Relaxed structures: Imm2 Cu2SnTe3(010) on P41212 TeO2(101)

5 cells of Cu2SnTe3(010) on 3 of TeO2(101), with [201] along [1-1-1]; the film is strained by +2.2% and −4.2% in the plane and +0.6% along its normal. The learned potential PET-MAD placed the film on the substrate, for up to three pairs of terminations. DFT then relaxed up to 6 Å on each side of the interface, with the rest of the substrate held and the rest of the film rigid, and the same atoms of each slab alone.

The interface (20 Cu, 120 O, 10 Sn and 90 Te atoms), relaxed in r2SCAN+rVV10:
240
Lattice="4.7759 8.9761 0 -9.5518 8.9761 0 0 0 46.08" pbc="T T F"
O -5.683 9.208 6.75
O -0.908 9.208 6.75
O 3.868 9.208 6.75
Te -4.819 7.467 6.852
Te -0.043 7.467 6.852
Te -4.819 16.443 6.852
O -4.055 5.413 6.993
O 0.721 5.413 6.993
O -4.055 14.389 6.993
O -0.748 2.971 7.251
O -5.524 11.947 7.251
O -0.748 11.947 7.251
Te -6.876 10.672 7.581
Te -2.1 10.672 7.581
Te 2.676 10.672 7.581
O -6.179 6.709 7.93
O -1.404 6.709 7.93
O 3.372 6.709 7.93
O -8.517 8.15 8.339
O -3.741 8.15 8.339
O 1.035 8.15 8.339
Te -4.606 4.393 8.475
Te 0.17 4.393 8.475
Te -4.606 13.369 8.475
O -3.212 3.124 8.731
O 1.564 3.124 8.731
O -3.212 12.101 8.731
O -6.44 10.027 9.319
O -1.664 10.027 9.319
O 3.112 10.027 9.319
O -3.155 5.573 9.623
O 1.621 5.573 9.623
Te -7.28 7.318 9.613
Te -2.504 7.318 9.613
Te 2.272 7.318 9.613
O -3.155 14.549 9.623
Te -0.091 1.395 10.762
Te -4.866 10.371 10.762
Te -0.091 10.371 10.762
O -4.117 7.744 10.923
O 0.658 7.744 10.923
O -4.117 16.72 10.923
O -0.646 3.183 10.974
O -5.422 12.16 10.974
O -0.646 12.16 10.974
O -5.924 5.796 11.481
O -1.148 5.796 11.481
O -5.924 14.772 11.481
Te -2.279 4.29 11.783
Te -7.055 13.266 11.783
Te -2.279 13.266 11.783
O -6.008 9.484 11.987
O -1.233 9.484 11.987
O 3.543 9.484 11.987
O -8.396 10.836 12.406
O -3.62 10.836 12.406
O 1.155 10.836 12.406
Te -4.667 7.053 12.61
Te 0.109 7.053 12.61
Te -4.667 16.029 12.61
O -3.543 5.567 12.897
O 1.233 5.567 12.897
O -3.543 14.544 12.897
O -7.82 8.14 13.42
O -3.044 8.14 13.42
O 1.731 8.14 13.42
O -1.731 3.693 13.485
O -6.507 12.669 13.485
O -1.731 12.669 13.485
Te -7.273 9.933 13.62
Te -2.497 9.933 13.62
Te 2.279 9.933 13.62
Te -0.109 3.952 14.816
Te -4.885 12.928 14.816
Te -0.109 12.928 14.816
O -5.432 5.744 15.017
O -0.656 5.744 15.017
O -8.895 10.191 14.951
O -4.119 10.191 14.951
O 0.656 10.191 14.951
O -5.432 14.72 15.017
O -5.931 8.317 15.54
O -1.155 8.317 15.54
O 3.62 8.317 15.54
Te -7.055 6.831 15.827
Te -2.279 6.831 15.827
Te 2.497 6.831 15.827
O -1.233 3.049 16.03
O -6.008 12.025 16.03
O -1.233 12.025 16.03
O -3.62 4.401 16.45
O 1.155 4.401 16.45
O -3.62 13.377 16.45
Te 0.109 0.618 16.653
Te -4.667 9.594 16.653
Te 0.109 9.594 16.653
O -8.319 8.109 16.94
O -3.543 8.109 16.94
O 1.233 8.109 16.94
O -6.507 6.234 17.529
O -1.731 6.234 17.529
O 3.044 6.234 17.529
O -7.82 10.681 17.464
O -3.045 10.681 17.464
O 1.731 10.681 17.464
Te -2.497 3.498 17.664
Te -7.273 12.474 17.664
Te -2.497 12.474 17.664
Te -4.885 6.493 18.86
Te -0.109 6.493 18.86
Te -4.885 15.469 18.86
O 0.656 3.756 18.995
O -4.119 12.732 18.995
O 0.656 12.732 18.995
O -5.432 8.285 19.06
O -0.656 8.285 19.06
O 4.119 8.285 19.06
O -1.155 1.882 19.584
O -5.931 10.858 19.584
O -1.155 10.858 19.584
Te -7.055 9.372 19.871
Te -2.279 9.372 19.871
Te 2.497 9.372 19.871
O -1.233 5.59 20.074
O -6.008 14.566 20.074
O -1.233 14.566 20.074
O -3.62 6.942 20.494
O 1.155 6.942 20.494
O -3.62 15.918 20.494
Te 0.098 3.164 20.706
Te 0.125 12.13 20.719
Te -4.67 12.151 20.713
O -8.339 10.64 21.018
O -3.548 10.643 21.003
O 1.24 10.618 20.993
O 1.718 4.263 21.498
O -6.503 8.693 21.546
O 3.049 8.707 21.547
O -3.019 13.234 21.497
O -3.046 4.249 21.554
O -1.707 8.755 21.581
Te -2.504 6.044 21.72
Te 2.298 6.04 21.704
Te -2.475 15.026 21.699
Te -4.916 9.152 22.842
O -5.592 10.889 22.804
Te -0.089 9.073 22.916
Te 4.624 9.081 22.887
O -0.579 10.859 22.987
O -4.108 6.423 23.059
O -4.059 15.274 23.103
O -0.904 1.774 23.17
O 0.721 6.303 23.217
O -0.885 13.345 23.719
O -0.984 4.365 23.813
O -5.846 13.332 23.777
Te -7.105 11.944 23.95
Te -2.208 12.018 23.929
O 3.479 7.957 23.971
O -6.127 8.313 24.101
O -1.348 8.353 24.22
Te -2.345 3.107 24.293
O -3.81 9.87 24.475
O 1.148 9.433 24.626
O -8.663 9.515 24.66
Te -4.629 5.897 24.804
Te 0.238 5.612 24.908
Te -4.492 14.712 24.85
O -3.252 13.31 25.121
O 1.391 4.175 25.285
O -3.272 4.672 25.254
O -6.508 10.918 25.409
O -1.678 11.061 25.474
O -3.488 7.407 25.581
Te 2.489 8.536 25.604
Te -2.508 9.109 25.606
Te -7.21 8.877 25.665
O -3.175 16.017 25.67
O 1.82 6.8 25.75
O -1.779 2.472 25.935
Te 0.372 1.468 27.946
Cu -2.092 2.305 27.894
Te -5.237 12.153 27.886
Te -1.518 14.04 27.924
Te -2.39 6.536 28.1
Te 1.031 9.244 28.235
Cu -7.65 12.344 28.504
Cu -1.396 8.747 28.597
Cu -3.914 14.138 28.649
Cu -4.8 6.899 28.726
Te -2.709 3.115 30.268
Te 1.106 4.938 30.328
Sn 2.055 7.608 30.282
Sn -8.378 9.352 30.334
Sn -0.682 12.929 30.289
Te -5.631 8.576 30.394
Te -1.932 10.371 30.433
Sn -4.623 11.231 30.388
Te -4.737 15.752 30.364
Sn -1.635 5.681 30.562
Cu -2.121 2.007 32.533
Cu 1.706 3.825 32.555
Cu -4.989 7.381 32.573
Cu -1.13 9.22 32.576
Cu -4.008 14.595 32.55
Te 0.408 1.656 32.676
Te 1.365 8.813 32.689
Te -5.343 12.456 32.747
Te -1.493 14.181 32.65
Te -2.468 7.083 32.773
Te -2.939 3.442 34.512
Te 0.881 5.237 34.512
Te -5.805 8.827 34.512
Te -1.984 10.623 34.512
Te -4.85 16.008 34.512
Cu -1.633 5.605 34.636
Cu 2.188 7.4 34.636
Cu -8.319 9.195 34.636
Cu -4.498 10.991 34.636
Cu -0.677 12.786 34.636
Te 0.563 1.39 36.818
Te -2.303 6.776 36.818
Te 1.518 8.571 36.818
Te -5.168 12.162 36.818
Te -1.348 13.957 36.818
Sn -2.173 2.199 36.894
Sn 1.647 3.994 36.894
Sn -5.039 7.584 36.894
Sn -1.218 9.38 36.894
Sn -4.084 14.765 36.894
Cu -1.433 5.194 38.559
Cu 2.388 6.989 38.559
Cu -8.119 8.784 38.559
Cu -4.298 10.579 38.559
Cu -0.478 12.375 38.559
Te -2.87 3.277 39.319
Te 0.95 5.072 39.319
Te -5.736 8.662 39.319
Te -1.915 10.458 39.319
Te -4.781 15.843 39.319

The strained slab of Imm2 Cu2SnTe3(010) alone (20 Cu, 10 Sn and 30 Te atoms), relaxed in r2SCAN+rVV10:
60
Lattice="4.7759 8.9761 0 -9.5518 8.9761 0 0 0 25.6" pbc="T T F"
Te 0.442 1.507 7.101
Te -2.423 6.893 7.101
Te 1.397 8.688 7.101
Te -5.289 12.279 7.101
Te -1.468 14.074 7.101
Cu -4.802 6.993 7.878
Cu -0.981 8.789 7.878
Cu 2.84 10.584 7.877
Cu -7.667 12.379 7.877
Cu -3.846 14.175 7.877
Sn -1.718 5.79 9.513
Sn 2.102 7.586 9.513
Sn -8.405 9.381 9.513
Sn -4.584 11.176 9.513
Sn -0.763 12.971 9.513
Te -2.799 3.189 9.613
Te 1.022 4.984 9.613
Te -5.665 8.575 9.613
Te -1.844 10.37 9.613
Te -4.709 15.755 9.613
Cu -2.108 2.023 11.789
Cu 1.713 3.819 11.789
Cu -4.973 7.409 11.789
Cu -1.153 9.204 11.789
Cu -4.018 14.59 11.789
Te 0.405 1.658 11.883
Te -2.46 7.043 11.884
Te 1.36 8.839 11.883
Te -5.326 12.429 11.883
Te -1.505 14.225 11.883
Te -2.958 3.454 13.72
Te 0.863 5.249 13.72
Te -5.824 8.839 13.72
Te -2.003 10.635 13.72
Te -4.868 16.02 13.72
Cu -1.651 5.617 13.843
Cu 2.169 7.412 13.843
Cu -8.338 9.208 13.843
Cu -4.517 11.003 13.843
Cu -0.696 12.798 13.843
Te 0.544 1.402 16.026
Te -2.321 6.788 16.026
Te 1.499 8.583 16.026
Te -5.187 12.174 16.026
Te -1.366 13.969 16.026
Sn -2.192 2.211 16.101
Sn 1.629 4.006 16.101
Sn -5.057 7.596 16.101
Sn -1.237 9.392 16.101
Sn -4.102 14.777 16.101
Cu -1.451 5.206 17.767
Cu 2.369 7.001 17.767
Cu -8.138 8.796 17.767
Cu -4.317 10.591 17.767
Cu -0.496 12.387 17.767
Te -2.889 3.289 18.527
Te 0.931 5.084 18.527
Te -5.755 8.675 18.527
Te -1.934 10.47 18.527
Te -4.8 15.855 18.527
